Relaxed surfaces of MnO2 (I4/m)

Miller indices refer to the conventional cell with roughly a = 9.7 Å, c = 2.9 Å. A slab's termination, or an adsorbate's site, needn't be the most stable one. Unless it was free, the lattice is the bulk crystal's, which may come from another functional.

A (110) slab with OH added as an adsorbate (HMn16O33, net moment 3 μB), relaxed in r2SCAN+U with the first 14 atoms held:
50
Lattice="5.7255 0 0 1.4314 6.8707 0 0 0 27.3626" pbc="T T F"
O 1.425 4.352 5.928
O 4.288 4.352 5.928
Mn 2.857 3.7 6.836
Mn 5.72 3.7 6.836
O 1.425 2.607 7.52
O 4.288 2.607 7.519
O 2.857 0.368 8.021
O 5.719 0.368 8.021
O 2.856 4.903 8.198
O 5.719 4.903 8.198
Mn 1.425 1.32 8.843
Mn 4.288 1.32 8.843
Mn 1.425 5.704 9.14
Mn 4.288 5.704 9.14
O 2.855 2.112 9.776
O 5.718 2.112 9.776
O 2.856 6.605 9.976
O 5.719 6.605 9.976
O 1.423 4.323 10.427
O 4.286 4.323 10.426
Mn 2.854 3.365 11.184
Mn 5.717 3.365 11.184
O 1.423 2.485 12.078
O 4.286 2.483 12.078
O 2.855 4.409 12.781
O 5.715 4.409 12.781
Mn 1.423 3.533 13.675
Mn 4.286 3.529 13.674
O 2.85 2.582 14.442
O 5.72 2.581 14.446
O 1.419 0.301 14.891
O 4.283 0.3 14.897
O 1.423 4.803 15.066
O 4.29 4.798 15.069
Mn 2.828 1.211 15.738
Mn 5.733 1.21 15.741
Mn 2.856 5.579 16.005
Mn 5.717 5.603 15.988
O 1.421 2.001 16.698
O 4.275 1.994 16.667
O 1.427 6.52 16.845
O 4.284 6.528 16.839
O 2.872 4.271 17.31
O 5.7 4.272 17.321
Mn 4.327 3.196 18.004
Mn 1.412 3.325 18.137
O 5.69 2.522 18.925
O 2.912 2.529 18.96
H 2.182 5.148 19.364
O 1.581 4.421 19.596

A (110) slab with OH added as an adsorbate (HMn16O33, net moment 1 μB), relaxed in r2SCAN+U with the first 14 atoms held:
50
Lattice="5.7255 0 0 1.4314 6.8707 0 0 0 27.3626" pbc="T T F"
O 1.425 4.352 5.928
O 4.288 4.352 5.928
Mn 2.857 3.7 6.836
Mn 5.72 3.7 6.836
O 1.425 2.607 7.52
O 4.288 2.607 7.519
O 2.857 0.368 8.021
O 5.719 0.368 8.021
O 2.856 4.903 8.198
O 5.719 4.903 8.198
Mn 1.425 1.32 8.843
Mn 4.288 1.32 8.843
Mn 1.425 5.704 9.14
Mn 4.288 5.704 9.14
O 2.854 2.112 9.776
O 5.717 2.112 9.776
O 2.856 6.605 9.976
O 5.719 6.605 9.976
O 1.422 4.324 10.427
O 4.285 4.324 10.426
Mn 2.853 3.366 11.185
Mn 5.716 3.365 11.184
O 1.422 2.485 12.077
O 4.285 2.484 12.076
O 2.853 4.409 12.781
O 5.714 4.409 12.781
Mn 1.42 3.532 13.676
Mn 4.285 3.528 13.674
O 2.85 2.581 14.439
O 5.715 2.578 14.445
O 1.416 0.301 14.889
O 4.284 0.301 14.897
O 1.422 4.798 15.07
O 4.291 4.798 15.068
Mn 2.826 1.213 15.733
Mn 5.729 1.204 15.745
Mn 2.857 5.575 16.006
Mn 5.716 5.602 15.993
O 1.417 2.012 16.681
O 4.269 1.988 16.679
O 1.425 6.521 16.845
O 4.28 6.53 16.836
O 2.889 4.269 17.309
O 5.716 4.289 17.332
Mn 4.352 3.208 17.991
Mn 1.424 3.296 18.128
O 5.682 2.513 18.922
O 2.869 2.497 18.981
H 2.286 5.061 19.403
O 1.691 4.332 19.648

A (110) slab with OH added as an adsorbate (HMn16O33, net moment 1 μB), relaxed in r2SCAN+U with the first 14 atoms held:
50
Lattice="5.7255 0 0 1.4314 6.8707 0 0 0 27.3626" pbc="T T F"
O 1.425 4.352 5.928
O 4.288 4.352 5.928
Mn 2.857 3.7 6.836
Mn 5.72 3.7 6.836
O 1.425 2.607 7.52
O 4.288 2.607 7.519
O 2.857 0.368 8.021
O 5.719 0.368 8.021
O 2.856 4.903 8.198
O 5.719 4.903 8.198
Mn 1.425 1.32 8.843
Mn 4.288 1.32 8.843
Mn 1.425 5.704 9.14
Mn 4.288 5.704 9.14
O 2.855 2.112 9.776
O 5.718 2.112 9.776
O 2.856 6.605 9.976
O 5.719 6.605 9.976
O 1.423 4.323 10.427
O 4.286 4.323 10.426
Mn 2.854 3.365 11.184
Mn 5.717 3.365 11.184
O 1.423 2.485 12.078
O 4.286 2.484 12.078
O 2.855 4.41 12.78
O 5.715 4.409 12.78
Mn 1.422 3.534 13.675
Mn 4.286 3.53 13.674
O 2.85 2.585 14.442
O 5.718 2.581 14.446
O 1.417 0.304 14.891
O 4.285 0.303 14.899
O 1.421 4.805 15.067
O 4.292 4.804 15.065
Mn 2.827 1.216 15.737
Mn 5.733 1.209 15.745
Mn 2.858 5.579 16.001
Mn 5.716 5.607 15.991
O 1.42 2.006 16.691
O 4.274 1.998 16.668
O 1.427 6.52 16.847
O 4.281 6.533 16.838
O 2.877 4.264 17.295
O 5.696 4.283 17.326
Mn 4.315 3.189 18.016
Mn 1.399 3.343 18.125
O 5.673 2.513 18.923
O 2.927 2.552 18.991
H 1.987 5.28 19.279
O 1.599 4.446 19.589

A (110) slab with OH added as an adsorbate (HMn16O33, net moment 1 μB), relaxed in r2SCAN+U with the first 14 atoms held:
50
Lattice="5.7255 0 0 1.4314 6.8707 0 0 0 27.3626" pbc="T T F"
O 1.425 4.352 5.928
O 4.288 4.352 5.928
Mn 2.857 3.7 6.836
Mn 5.72 3.7 6.836
O 1.425 2.607 7.52
O 4.288 2.607 7.519
O 2.857 0.368 8.021
O 5.719 0.368 8.021
O 2.856 4.903 8.198
O 5.719 4.903 8.198
Mn 1.425 1.32 8.843
Mn 4.288 1.32 8.843
Mn 1.425 5.704 9.14
Mn 4.288 5.704 9.14
O 2.856 2.111 9.776
O 5.719 2.111 9.776
O 2.856 6.605 9.976
O 5.719 6.605 9.976
O 1.424 4.325 10.426
O 4.287 4.324 10.425
Mn 2.855 3.366 11.182
Mn 5.718 3.365 11.181
O 1.424 2.488 12.077
O 4.287 2.487 12.076
O 2.857 4.41 12.779
O 5.717 4.41 12.779
Mn 1.424 3.537 13.675
Mn 4.289 3.532 13.673
O 2.853 2.585 14.438
O 5.721 2.581 14.442
O 1.422 0.303 14.883
O 4.291 0.303 14.892
O 1.422 4.807 15.065
O 4.292 4.807 15.063
Mn 2.834 1.214 15.728
Mn 5.739 1.208 15.738
Mn 2.859 5.582 16
Mn 5.717 5.608 15.991
O 1.426 2.004 16.685
O 4.281 1.994 16.662
O 1.429 6.523 16.844
O 4.282 6.534 16.836
O 2.882 4.27 17.295
O 5.702 4.286 17.325
Mn 4.32 3.19 18.005
Mn 1.404 3.328 18.114
O 5.679 2.508 18.912
O 2.924 2.544 18.976
H 2.08 5.215 19.339
O 1.625 4.401 19.61

A (110) slab with O added as an adsorbate (Mn16O33, net moment 2 μB), relaxed in r2SCAN+U with the first 14 atoms held:
49
Lattice="5.7255 0 0 1.4314 6.8707 0 0 0 27.3626" pbc="T T F"
O 1.425 4.352 5.928
O 4.288 4.352 5.928
Mn 2.857 3.7 6.836
Mn 5.72 3.7 6.836
O 1.425 2.607 7.52
O 4.288 2.607 7.519
O 2.857 0.368 8.021
O 5.719 0.368 8.021
O 2.856 4.903 8.198
O 5.719 4.903 8.198
Mn 1.425 1.32 8.843
Mn 4.288 1.32 8.843
Mn 1.425 5.704 9.14
Mn 4.288 5.704 9.14
O 2.857 2.113 9.774
O 5.719 2.113 9.774
O 2.856 6.605 9.976
O 5.719 6.605 9.976
O 1.425 4.326 10.428
O 4.288 4.326 10.427
Mn 2.856 3.364 11.182
Mn 5.72 3.364 11.182
O 1.425 2.482 12.071
O 4.288 2.481 12.07
O 2.858 4.401 12.786
O 5.718 4.4 12.786
Mn 1.425 3.521 13.675
Mn 4.289 3.516 13.674
O 2.855 2.56 14.431
O 5.721 2.557 14.432
O 1.425 0.275 14.881
O 4.288 0.276 14.889
O 1.425 4.778 15.076
O 4.293 4.776 15.077
Mn 2.837 1.191 15.724
Mn 5.736 1.184 15.727
Mn 2.861 5.563 16.007
Mn 5.721 5.584 16
O 1.422 1.987 16.667
O 4.286 1.976 16.659
O 1.43 6.507 16.839
O 4.286 6.516 16.836
O 2.887 4.245 17.304
O 5.71 4.272 17.342
Mn 4.32 3.172 18.007
Mn 1.405 3.272 18.099
O 5.685 2.499 18.932
O 2.919 2.481 18.961
O 1.809 4.293 19.543

A (110) slab with O2H added as an adsorbate (HMn16O34, net moment 1 μB), relaxed in r2SCAN+U with the first 14 atoms held:
51
Lattice="5.7255 0 0 1.4314 6.8707 0 0 0 27.3626" pbc="T T F"
O 1.425 4.352 5.928
O 4.288 4.352 5.928
Mn 2.857 3.7 6.836
Mn 5.72 3.7 6.836
O 1.425 2.607 7.52
O 4.288 2.607 7.519
O 2.857 0.368 8.021
O 5.719 0.368 8.021
O 2.856 4.903 8.198
O 5.719 4.903 8.198
Mn 1.425 1.32 8.843
Mn 4.288 1.32 8.843
Mn 1.425 5.704 9.14
Mn 4.288 5.704 9.14
O 2.855 2.108 9.78
O 5.718 2.108 9.78
O 2.856 6.604 9.976
O 5.719 6.604 9.976
O 1.423 4.319 10.42
O 4.286 4.318 10.42
Mn 2.854 3.367 11.184
Mn 5.717 3.367 11.184
O 1.424 2.499 12.092
O 4.286 2.498 12.092
O 2.855 4.436 12.763
O 5.715 4.435 12.763
Mn 1.423 3.578 13.673
Mn 4.285 3.574 13.671
O 2.852 2.652 14.472
O 5.718 2.65 14.472
O 1.42 0.384 14.898
O 4.284 0.383 14.899
O 1.422 4.885 15.026
O 4.287 4.884 15.025
Mn 2.839 1.271 15.759
Mn 5.726 1.271 15.76
Mn 2.855 5.641 15.976
Mn 5.713 5.653 15.972
O 1.421 2.045 16.743
O 4.281 2.023 16.711
O 1.424 6.569 16.836
O 4.281 6.572 16.833
O 2.869 4.304 17.244
O 5.696 4.312 17.251
Mn 4.29 3.266 18.014
Mn 1.433 3.363 18.094
O 5.701 2.642 18.969
O 2.877 2.671 18.982
O 1.209 4.952 19.369
O 2.272 5.726 19.493
H 1.912 6.588 19.798

A (110) slab with O2H added as an adsorbate (HMn16O34, net moment 7 μB), relaxed in r2SCAN+U with the first 14 atoms held:
51
Lattice="5.7255 0 0 1.4314 6.8707 0 0 0 27.3626" pbc="T T F"
O 1.425 4.352 5.928
O 4.288 4.352 5.928
Mn 2.857 3.7 6.836
Mn 5.72 3.7 6.836
O 1.425 2.607 7.52
O 4.288 2.607 7.519
O 2.857 0.368 8.021
O 5.719 0.368 8.021
O 2.856 4.903 8.198
O 5.719 4.903 8.198
Mn 1.425 1.32 8.843
Mn 4.288 1.32 8.843
Mn 1.425 5.704 9.14
Mn 4.288 5.704 9.14
O 2.855 2.109 9.779
O 5.718 2.109 9.779
O 2.856 6.605 9.976
O 5.719 6.605 9.976
O 1.423 4.32 10.422
O 4.286 4.32 10.422
Mn 2.854 3.367 11.184
Mn 5.717 3.367 11.184
O 1.423 2.494 12.087
O 4.286 2.493 12.087
O 2.854 4.427 12.768
O 5.716 4.426 12.768
Mn 1.423 3.562 13.673
Mn 4.285 3.56 13.672
O 2.852 2.63 14.463
O 5.718 2.629 14.464
O 1.42 0.357 14.894
O 4.283 0.355 14.895
O 1.421 4.855 15.041
O 4.287 4.854 15.04
Mn 2.84 1.253 15.753
Mn 5.724 1.253 15.753
Mn 2.854 5.623 15.982
Mn 5.714 5.637 15.976
O 1.421 2.028 16.724
O 4.28 2.011 16.703
O 1.422 6.554 16.835
O 4.282 6.558 16.832
O 2.874 4.292 17.269
O 5.691 4.302 17.282
Mn 4.283 3.236 18.022
Mn 1.424 3.341 18.088
O 2.871 2.644 18.97
O 5.698 2.607 18.954
O 1.172 4.904 19.39
O 2.213 5.719 19.527
H 1.818 6.551 19.864

A (110) slab with O2H added as an adsorbate (HMn16O34, net moment 1 μB), relaxed in r2SCAN+U with the first 14 atoms held:
51
Lattice="5.7255 0 0 1.4314 6.8707 0 0 0 27.3626" pbc="T T F"
O 1.425 4.352 5.928
O 4.288 4.352 5.928
Mn 2.857 3.7 6.836
Mn 5.72 3.7 6.836
O 1.425 2.607 7.52
O 4.288 2.607 7.519
O 2.857 0.368 8.021
O 5.719 0.368 8.021
O 2.856 4.903 8.198
O 5.719 4.903 8.198
Mn 1.425 1.32 8.843
Mn 4.288 1.32 8.843
Mn 1.425 5.704 9.14
Mn 4.288 5.704 9.14
O 2.856 2.111 9.777
O 5.719 2.111 9.777
O 2.856 6.605 9.976
O 5.719 6.605 9.976
O 1.425 4.324 10.424
O 4.288 4.324 10.423
Mn 2.856 3.366 11.181
Mn 5.72 3.366 11.182
O 1.425 2.491 12.079
O 4.287 2.488 12.078
O 2.858 4.416 12.775
O 5.717 4.414 12.776
Mn 1.427 3.548 13.675
Mn 4.286 3.539 13.67
O 2.854 2.599 14.442
O 5.721 2.593 14.446
O 1.418 0.325 14.895
O 4.294 0.324 14.899
O 1.425 4.822 15.059
O 4.287 4.822 15.053
Mn 2.844 1.226 15.738
Mn 5.732 1.24 15.742
Mn 2.865 5.592 15.994
Mn 5.71 5.6 15.992
O 1.425 2.024 16.69
O 4.287 2.012 16.666
O 4.285 6.542 16.835
O 1.427 6.527 16.87
O 2.87 4.317 17.31
O 5.704 4.316 17.309
Mn 4.287 3.212 18.015
Mn 1.423 3.306 18.099
H 1.43 6.132 18.416
O 5.699 2.546 18.921
O 2.876 2.56 18.927
O 1.427 5.93 19.422
O 1.419 4.637 19.625
